Relaxed crystal structures

Hf3Ta3Sn2C4 (P-3m1), relaxed in r2SCAN:
{"group": "P-3m1", "cell": {"a": 3.246, "c": 19.423}, "sites": [["Ta", "1a", 0, 0, 0], ["Hf", "1b", 0, 0, 0.5], ["C", "2d", "1/3", "2/3", 0.9339], ["Hf", "2d", "1/3", "2/3", 0.1279], ["Sn", "2c", 0, 0, 0.2523], ["Ta", "2d", "1/3", "2/3", 0.3702], ["C", "2d", "1/3", "2/3", 0.5715]]}

ThHfCN (R3m), relaxed in r2SCAN:
{"group": "R3m", "cell": {"a": 3.444, "c": 17.397}, "sites": [["Hf", "3a", 0, 0, 0], ["Th", "3a", 0, 0, 0.5012], ["C", "3a", 0, 0, 0.2619], ["N", "3a", 0, 0, 0.7397]]}

YHf2NbC2N2 (R-3m), relaxed in r2SCAN:
{"group": "R-3m", "cell": {"a": 3.272, "c": 32.013}, "sites": [["Y", "3a", 0, 0, 0], ["Nb", "3b", 0, 0, 0.5], ["Hf", "6c", 0, 0, 0.2458], ["N", "6c", 0, 0, 0.3788], ["C", "6c", 0, 0, 0.1264]]}

LaHf2NbC2N2 (R-3m), relaxed in r2SCAN:
{"group": "R-3m", "cell": {"a": 3.273, "c": 33.629}, "sites": [["La", "3a", 0, 0, 0], ["Nb", "3b", 0, 0, 0.5], ["Hf", "6c", 0, 0, 0.2443], ["N", "6c", 0, 0, 0.3864], ["C", "6c", 0, 0, 0.1287]]}

LaHf2TaC2N2 (R-3m), relaxed in r2SCAN:
{"group": "R-3m", "cell": {"a": 3.263, "c": 33.688}, "sites": [["La", "3a", 0, 0, 0], ["Ta", "3b", 0, 0, 0.5], ["Hf", "6c", 0, 0, 0.2445], ["N", "6c", 0, 0, 0.3869], ["C", "6c", 0, 0, 0.1293]]}
